Relaxed point defects in RbAgCO3 (Ibca)

Each is one defect in a periodic cell, named by the atoms that it adds and removes. Nearby atoms may have rearranged, and its site needn't be the most stable one. Unless it was free, the lattice is the bulk crystal's, which may come from another functional.

C in place of one O atom (Ag16C17O47Rb16, charge +1, atomic moments summing to 0.8 μB), loosely relaxed in r2SCAN:
96
Lattice="-2.957 -3.021 10.5188 -11.8282 0 0 -5.9141 -12.0841 0" pbc="T T T"
Ag -4.469 -5.222 0.005
Ag -10.283 -2.199 0
Ag -7.335 -3.831 0.057
Ag -10.415 -5.222 0.323
O -15.533 -11.385 1.912
O -9.646 -11.378 1.939
O -13.946 -9.748 1.926
O -8.052 -9.748 1.939
O -5.047 -8.352 1.919
O -12.643 -6.809 1.89
O -6.644 -6.726 1.931
O -3.682 -5.35 1.932
O -13.879 -3.753 1.933
O -10.975 -2.339 1.947
O -6.655 -0.697 1.939
O -0.759 -0.722 1.936
O -10.96 -8.347 1.954
O -7.92 -3.675 2.049
O -5.041 -2.308 1.963
O -9.375 -5.416 2.083
C -14.75 -10.565 2.541
C -11.817 -7.568 2.547
C -5.846 -7.541 2.548
C -8.849 -10.565 2.565
C -2.859 -4.568 2.555
C -11.786 -1.532 2.565
C -5.856 -1.498 2.578
C -8.665 -4.52 2.697
Rb -5.891 -10.59 3.701
O -14.761 -10.558 3.821
Rb -11.797 -10.576 3.758
O -8.844 -10.569 3.843
Rb -14.749 -7.584 3.778
Rb -8.811 -7.582 3.812
O -11.836 -7.548 3.827
O -5.836 -7.548 3.829
O -2.826 -4.586 3.833
Rb -11.699 -4.545 3.772
Rb -5.791 -4.513 3.808
O -11.797 -1.532 3.843
Rb -8.825 -1.491 3.772
Rb -2.905 -1.501 3.773
O -5.861 -1.49 3.855
O -8.695 -4.477 3.97
O -17.839 -10.637 6.542
O -14.805 -13.642 6.63
O -8.903 -13.6 6.623
Rb -14.852 -10.725 6.609
O -11.889 -10.524 6.622
Rb -6.043 -7.592 6.624
O -11.83 -4.552 6.635
O -5.896 -4.544 6.643
Rb -17.77 -13.643 6.686
Rb -11.848 -13.584 6.708
Rb -8.944 -10.581 6.697
O -8.928 -7.565 6.663
Rb -11.827 -7.529 6.71
Rb -14.76 -4.475 6.691
Rb -8.868 -4.541 6.759
O -14.621 -7.947 7.225
C -17.808 -10.626 7.819
C -14.81 -13.615 7.908
C -8.898 -13.591 7.902
C -11.898 -10.533 7.901
C -8.911 -7.568 7.943
C -11.836 -4.548 7.916
C -5.907 -4.518 7.919
C -15.114 -7.57 8.306
O -16.988 -9.803 8.408
O -15.902 -6.529 8.398
O -19.933 -14.408 8.53
O -15.628 -12.8 8.511
O -9.69 -12.768 8.525
O -18.585 -11.422 8.482
O -12.718 -11.342 8.509
O -11.105 -9.732 8.547
O -12.648 -5.356 8.534
O -11.043 -3.738 8.547
O -5.12 -3.693 8.542
O -14.002 -14.399 8.554
O -8.091 -8.373 8.553
O -9.709 -6.766 8.58
O -6.711 -5.328 8.55
C -14.922 -8.136 9.608
Ag -16.207 -9.919 10.368
Ag -16.464 -6.691 10.424
Ag -19.21 -14.279 10.478
Ag -13.309 -14.252 10.51
Ag -16.271 -12.906 10.477
Ag -10.349 -12.87 10.492
Ag -7.383 -11.267 10.459
Ag -13.285 -11.249 10.501
Ag -10.369 -9.872 10.505
Ag -7.387 -5.191 10.508
Ag -10.329 -3.856 10.508
Ag -4.412 -3.774 10.498

C in place of one O atom (Ag16C17O47Rb16, charge -1, atomic moments summing to 0.6 μB), loosely relaxed in r2SCAN:
96
Lattice="-2.957 -3.021 10.5188 -11.8282 0 0 -5.9141 -12.0841 0" pbc="T T T"
Ag -10.365 -11.256 0.009
Ag -13.32 -9.857 0.03
Ag -7.37 -6.876 0
Ag -7.353 -3.81 0.034
Ag -10.243 -8.296 0.058
O -12.677 -6.972 1.938
O -3.699 -5.363 1.911
O -2.122 -3.719 1.905
O -10.993 -2.312 1.931
O -5.082 -2.316 1.945
O -6.711 -0.718 1.944
O -0.78 -0.701 1.939
O -15.604 -11.401 1.968
O -9.661 -11.397 1.968
O -13.981 -9.801 2.001
O -8.043 -9.788 1.977
O -10.929 -8.427 2.035
O -5.104 -8.406 1.99
O -6.676 -6.757 1.977
O -9.417 -5.355 1.996
O -7.902 -3.669 2.056
C -2.899 -4.552 2.528
C -14.799 -10.604 2.606
C -8.858 -10.59 2.594
C -11.82 -7.657 2.609
C -5.892 -7.579 2.607
C -11.805 -1.518 2.557
C -5.9 -1.52 2.566
C -8.695 -4.511 2.654
Rb -11.758 -4.598 3.666
Rb -11.832 -10.599 3.814
Rb -5.917 -10.6 3.835
Rb -14.76 -7.574 3.809
Rb -8.853 -7.555 3.811
Rb -5.795 -4.558 3.794
O -2.879 -4.569 3.812
O -11.816 -1.535 3.839
Rb -8.866 -1.506 3.8
O -5.9 -1.52 3.848
Rb -2.927 -1.54 3.76
O -14.812 -10.615 3.889
O -8.861 -10.593 3.874
O -11.829 -7.613 3.897
O -5.894 -7.572 3.889
O -8.748 -4.494 3.934
O -8.908 -13.598 6.622
O -8.944 -7.521 6.641
O -11.787 -4.461 6.581
O -5.916 -4.523 6.615
Rb -17.771 -13.559 6.706
O -14.818 -13.565 6.671
Rb -11.872 -13.601 6.705
O -17.807 -10.58 6.735
O -11.907 -10.579 6.654
Rb -8.942 -10.577 6.696
O -14.75 -7.608 6.734
Rb -5.969 -7.608 6.743
Rb -14.772 -4.517 6.665
Rb -8.868 -4.508 6.736
Rb -14.901 -10.55 6.814
Rb -11.909 -7.543 6.805
C -8.916 -13.608 7.905
C -11.847 -10.619 7.935
C -8.934 -7.528 7.922
C -11.817 -4.457 7.864
C -5.923 -4.514 7.895
C -14.821 -13.577 7.952
C -17.95 -10.586 8.021
C -14.924 -7.488 8.016
O -15.765 -6.532 8.409
O -19.934 -14.41 8.527
O -9.746 -12.823 8.523
O -6.93 -11.501 8.516
O -11.014 -9.826 8.541
O -8.164 -8.371 8.533
O -6.733 -5.321 8.514
O -12.652 -5.24 8.467
O -11.008 -3.666 8.508
O -5.138 -3.688 8.518
O -14.019 -14.394 8.568
O -15.623 -12.771 8.581
O -12.614 -11.451 8.567
O -9.702 -6.691 8.555
O -17.36 -9.745 8.776
C -14.314 -8.332 8.969
Ag -15.455 -9.513 10.349
Ag -16.335 -6.734 10.403
Ag -19.236 -14.319 10.501
Ag -10.368 -12.919 10.506
Ag -7.537 -11.352 10.489
Ag -7.329 -8.279 10.454
Ag -13.01 -8.174 10.516
Ag -13.319 -5.254 10.453
Ag -7.372 -5.227 10.493
Ag -10.358 -3.822 10.487
Ag -4.414 -3.825 10.48
